Relaxed crystal structures

Pb2ZnF6 (P-3m1), relaxed in HSE06:
{"group": "P-3m1", "cell": {"a": 5.785, "c": 4.217}, "sites": [["Pb", "2d", "1/3", "2/3", 0.2673], ["Zn", "1a", 0, 0, 0], ["F", "6i", 0.1762, 0.8238, 0.7618]]}

PbF2 (P-3m1), relaxed in HSE06:
{"group": "P-3m1", "cell": {"a": 6.714, "c": 4.269}, "sites": [["Pb", "2d", "1/3", "2/3", 0.393], ["Pb", "1a", 0, 0, 0], ["F", "6i", 0.1876, 0.8124, 0.734]]}

Pb2BeF6 (P-3m1), relaxed in HSE06:
{"group": "P-3m1", "cell": {"a": 5.326, "c": 4.556}, "sites": [["Pb", "2d", "1/3", "2/3", 0.2379], ["Be", "1a", 0, 0, 0], ["F", "6i", 0.16, 0.84, 0.7887]]}

Ag2HfF6 (P-3m1), relaxed in HSE06:
{"group": "P-3m1", "cell": {"a": 5.823, "c": 4.809}, "sites": [["Ag", "2d", "1/3", "2/3", 0.4003], ["Hf", "1a", 0, 0, 0], ["F", "6i", 0.1629, 0.8371, 0.7627]]}

Pb2MgF6 (P-3m1), relaxed in HSE06:
{"group": "P-3m1", "cell": {"a": 5.69, "c": 4.26}, "sites": [["Pb", "2d", "1/3", "2/3", 0.2799], ["Mg", "1a", 0, 0, 0], ["F", "6i", 0.1728, 0.8272, 0.7621]]}

Tl2PbF6 (P-3m1), relaxed in HSE06:
{"group": "P-3m1", "cell": {"a": 6.273, "c": 4.917}, "sites": [["Tl", "2d", "1/3", "2/3", 0.3323], ["Pb", "1a", 0, 0, 0], ["F", "6i", 0.1592, 0.8408, 0.7689]]}
